Relaxed structures from a DFT study of NH3 adsorbed on zinc-blende ZnS(110), with one H2S for each top Zn, a third of them split into SH and H

They can include metastable forms and reference structures, such as a clean host or a free molecule. Learned potentials proposed many of the starting structures, and made any amorphous part.

A slab (H15NS36Zn30), relaxed in r2SCAN+rVV10 with the first 24 atoms held:
82
Lattice="11.3905 0 0 0 10.7391 0 0 0 27" pbc="T T F"
S 1.895 3.932 5.009
S 5.694 3.935 5.002
S 9.492 3.94 5
S 1.895 9.301 5.009
S 5.688 9.309 5
S 9.487 9.304 5.002
Zn 0.001 4.998 5.58
Zn 3.793 4.993 5.576
Zn 7.592 4.996 5.572
Zn 3.789 10.368 5.58
Zn 7.589 10.366 5.572
Zn 11.387 10.363 5.576
Zn 5.689 2.686 6.943
Zn 9.492 2.686 6.937
Zn 5.689 8.055 6.937
Zn 9.491 8.056 6.943
Zn 1.89 2.691 6.958
Zn 1.901 8.06 6.958
S 3.791 1.343 7.074
S 7.591 1.341 7.067
S 11.386 1.336 7.069
S -0.001 6.712 7.073
S 3.794 6.706 7.069
S 7.59 6.71 7.067
S 1.893 4.006 8.919
S 5.707 4.018 8.897
S 9.492 3.998 8.921
S 1.878 9.38 8.911
S 5.693 9.364 8.913
S 9.489 9.356 8.931
Zn 3.79 5.349 8.977
Zn 7.616 5.37 8.977
Zn 11.382 5.362 8.996
Zn 3.8 10.71 8.971
Zn 7.595 10.715 8.972
Zn 11.36 10.735 8.979
Zn 5.689 2.617 10.73
Zn 1.887 7.955 10.73
S 3.783 1.334 10.835
S 11.384 1.366 10.843
S 7.596 6.735 10.848
S 7.602 1.326 10.859
Zn 1.903 2.745 10.878
Zn 9.473 2.737 10.884
S 3.803 6.693 10.857
S 11.377 6.655 10.924
Zn 5.68 8.097 10.872
Zn 9.524 8.083 10.893
S 5.607 4.147 12.559
S 1.972 9.489 12.562
Zn 7.647 10.576 12.641
Zn 11.301 10.696 12.644
Zn 7.679 5.332 12.664
Zn 4.007 0.089 12.778
S 1.865 3.88 12.848
Zn 11.366 5.146 12.762
Zn 3.516 5.443 12.819
S 5.737 9.331 12.813
S 9.42 3.909 12.866
S 9.538 9.298 12.86
H 5.543 3.323 13.625
H 2.046 8.642 13.614
H 6.905 7.796 14.015
H 8.212 2.327 14.136
H 10.881 7.635 14.135
H 4.3 7.732 14.137
S 3.861 1.412 14.648
S 7.708 1.188 14.707
S 0.231 1.269 14.683
H 1.622 1.321 14.666
H 6.4 1.567 14.658
S 3.628 6.711 14.713
S 7.392 6.69 14.668
S 11.271 6.508 14.791
H 1.208 6.818 14.804
H 6.114 6.291 14.934
H 0.216 0.184 15.483
H 4.174 0.42 15.503
H 2.039 3.88 15.525
N 1.62 4.438 16.264
H 1.094 3.799 16.848
H 2.384 4.796 16.827

A slab (H15NS36Zn30), relaxed in r2SCAN+rVV10 with the first 24 atoms held:
82
Lattice="11.3905 0 0 0 10.7391 0 0 0 27" pbc="T T F"
S 1.895 3.932 5.009
S 5.694 3.935 5.002
S 9.492 3.94 5
S 1.895 9.301 5.009
S 5.688 9.309 5
S 9.487 9.304 5.002
Zn 0.001 4.998 5.58
Zn 3.793 4.993 5.576
Zn 7.592 4.996 5.572
Zn 3.789 10.368 5.58
Zn 7.589 10.366 5.572
Zn 11.387 10.363 5.576
Zn 5.689 2.686 6.943
Zn 9.492 2.686 6.937
Zn 5.689 8.055 6.937
Zn 9.491 8.056 6.943
Zn 1.89 2.691 6.958
Zn 1.901 8.06 6.958
S 3.791 1.343 7.074
S 7.591 1.341 7.067
S 11.386 1.336 7.069
S -0.001 6.712 7.073
S 3.794 6.706 7.069
S 7.59 6.71 7.067
S 1.891 4.001 8.925
S 5.708 4.015 8.905
S 9.49 3.996 8.918
S 1.883 9.384 8.908
S 5.689 9.363 8.913
S 9.488 9.361 8.931
Zn 3.789 5.344 8.976
Zn 7.614 5.37 8.979
Zn 11.382 5.355 8.985
Zn 3.802 10.718 8.976
Zn 7.589 10.716 8.972
Zn 11.363 10.734 8.979
Zn 1.897 7.961 10.726
S 3.783 1.347 10.839
S 11.387 1.36 10.845
Zn 5.692 2.629 10.753
S 7.596 1.317 10.866
Zn 9.472 2.718 10.869
Zn 1.9 2.754 10.899
S 3.8 6.683 10.858
S 7.595 6.731 10.85
S 11.377 6.668 10.897
Zn 5.675 8.087 10.866
Zn 9.514 8.085 10.888
S 5.614 4.163 12.586
S 1.964 9.491 12.556
Zn 7.631 10.548 12.638
Zn 11.364 5.138 12.683
Zn 7.691 5.339 12.684
Zn 11.298 10.7 12.655
Zn 3.995 0.092 12.773
S 9.428 3.902 12.841
Zn 3.512 5.446 12.834
S 5.714 9.322 12.802
S 1.856 3.883 12.877
S 9.539 9.288 12.867
H 2.065 8.639 13.604
H 5.567 3.358 13.667
H 6.818 7.762 14.024
H 8.096 2.32 14.121
H 10.801 7.637 14.177
H 4.248 7.748 14.169
S 7.497 6.744 14.647
S 7.652 1.166 14.698
S 0.223 1.286 14.681
H 1.614 1.346 14.677
S 3.857 1.381 14.663
H 6.325 1.496 14.669
S 11.283 6.497 14.746
S 3.555 6.726 14.718
H 1.219 6.861 14.695
H 6.357 6.188 15.108
H 0.205 0.209 15.492
H 4.144 0.356 15.489
H 9.146 4.009 15.585
N 8.41 4.254 16.241
H 8.184 3.408 16.752
H 8.823 4.896 16.909

A slab (H15NS36Zn30), relaxed in r2SCAN+rVV10 with the first 24 atoms held:
82
Lattice="11.3905 0 0 0 10.7391 0 0 0 27" pbc="T T F"
S 1.895 3.932 5.009
S 5.694 3.935 5.002
S 9.492 3.94 5
S 1.895 9.301 5.009
S 5.688 9.309 5
S 9.487 9.304 5.002
Zn 0.001 4.998 5.58
Zn 3.793 4.993 5.576
Zn 7.592 4.996 5.572
Zn 3.789 10.368 5.58
Zn 7.589 10.366 5.572
Zn 11.387 10.363 5.576
Zn 5.689 2.686 6.943
Zn 9.492 2.686 6.937
Zn 5.689 8.055 6.937
Zn 9.491 8.056 6.943
Zn 1.89 2.691 6.958
Zn 1.901 8.06 6.958
S 3.791 1.343 7.074
S 7.591 1.341 7.067
S 11.386 1.336 7.069
S -0.001 6.712 7.073
S 3.794 6.706 7.069
S 7.59 6.71 7.067
S 1.894 3.994 8.938
S 5.703 3.997 8.912
S 9.483 3.995 8.915
S 1.89 9.387 8.908
S 5.687 9.366 8.918
S 9.491 9.364 8.928
Zn 3.801 5.337 8.973
Zn 11.38 5.344 8.978
Zn 7.594 5.362 8.97
Zn 3.808 10.731 8.986
Zn 7.587 10.717 8.965
Zn 11.367 10.731 8.974
Zn 1.895 7.943 10.707
S 7.586 1.317 10.847
S 11.385 1.359 10.841
Zn 5.693 2.694 10.84
S 7.589 6.743 10.825
S 3.797 1.343 10.865
Zn 1.91 2.737 10.915
Zn 9.463 2.712 10.864
S 3.804 6.688 10.85
S 11.373 6.667 10.888
Zn 5.674 8.093 10.872
Zn 9.501 8.074 10.872
S 1.926 9.473 12.544
Zn 7.594 5.245 12.571
Zn 7.593 10.576 12.632
Zn 11.272 10.706 12.643
S 5.659 4.028 12.733
Zn 0.006 5.121 12.65
Zn 3.679 5.322 12.736
Zn 3.959 0.06 12.771
S 9.444 3.93 12.817
S 5.695 9.31 12.844
S 1.888 3.878 12.894
S 9.503 9.301 12.856
H 2.018 8.634 13.599
H 6.588 2.175 13.927
H 8.517 2.279 14.048
H 6.582 7.603 14.05
H 10.864 7.665 14.102
H 8.502 7.553 14.205
H 4.349 7.602 14.399
S 7.551 1.424 14.541
S 7.493 6.721 14.583
S 0.092 1.244 14.692
H 1.502 1.236 14.745
S 11.273 6.522 14.717
S 3.493 6.604 14.703
H 1.214 6.849 14.705
S 3.604 1.184 14.774
H 5.474 3.912 14.799
H 0.001 0.146 15.467
H 3.853 0.119 15.557
N 5.004 3.962 15.744
H 4.471 4.859 15.726
H 4.387 3.132 15.766
H 5.681 3.939 16.499

A slab (H15NS36Zn30), relaxed in r2SCAN+rVV10 with the first 24 atoms held:
82
Lattice="11.3905 0 0 0 10.7391 0 0 0 27" pbc="T T F"
S 1.895 3.932 5.009
S 5.694 3.935 5.002
S 9.492 3.94 5
S 1.895 9.301 5.009
S 5.688 9.309 5
S 9.487 9.304 5.002
Zn 0.001 4.998 5.58
Zn 3.793 4.993 5.576
Zn 7.592 4.996 5.572
Zn 3.789 10.368 5.58
Zn 7.589 10.366 5.572
Zn 11.387 10.363 5.576
Zn 5.689 2.686 6.943
Zn 9.492 2.686 6.937
Zn 5.689 8.055 6.937
Zn 9.491 8.056 6.943
Zn 1.89 2.691 6.958
Zn 1.901 8.06 6.958
S 3.791 1.343 7.074
S 7.591 1.341 7.067
S 11.386 1.336 7.069
S -0.001 6.712 7.073
S 3.794 6.706 7.069
S 7.59 6.71 7.067
S 1.896 3.984 8.946
S 5.701 4.012 8.901
S 9.499 3.986 8.921
S 1.879 9.405 8.885
S 5.687 9.376 8.909
S 9.49 9.37 8.918
Zn 11.359 0.02 9.006
Zn 0.003 5.345 8.979
Zn 3.782 5.344 8.98
Zn 7.617 5.346 8.959
Zn 3.798 10.732 8.983
Zn 7.592 10.724 8.977
Zn 1.893 8.001 10.702
Zn 5.69 2.635 10.751
S 3.797 6.712 10.849
S 7.591 6.717 10.816
Zn 5.694 8.092 10.849
Zn 9.521 8.062 10.843
S 7.597 1.324 10.873
S 11.385 1.333 10.91
S 3.783 1.355 10.857
Zn 1.877 2.746 10.943
Zn 9.488 2.708 10.877
S 0.007 6.665 10.884
S 1.97 9.523 12.531
S 5.585 4.187 12.584
Zn 7.68 5.335 12.639
Zn 11.36 5.143 12.679
Zn 7.694 10.562 12.659
Zn 11.233 0.003 12.82
Zn 4.02 0.072 12.764
S 9.423 3.925 12.838
Zn 3.492 5.484 12.813
S 9.531 9.212 12.819
S 5.765 9.321 12.793
S 1.865 3.908 12.919
H 2.151 8.564 13.473
H 5.484 3.344 13.636
H 6.84 7.807 13.975
H 8.577 2.278 14.08
H 10.675 7.661 14.097
H 4.337 7.802 14.1
H 6.675 1.803 14.483
H 0.825 1.898 14.592
S 7.46 6.755 14.623
H 1.125 6.975 14.575
S 7.888 1.237 14.663
S 11.225 6.565 14.715
S 3.56 6.86 14.688
S 4.124 1.255 14.751
S 11.29 0.959 14.885
H 6.264 6.258 15.016
H 5.078 0.437 15.233
H 1.253 10.304 15.634
H 2.343 8.921 15.659
H 2.901 10.528 15.704
N 2.148 9.862 16.024
H 2.106 9.837 17.038
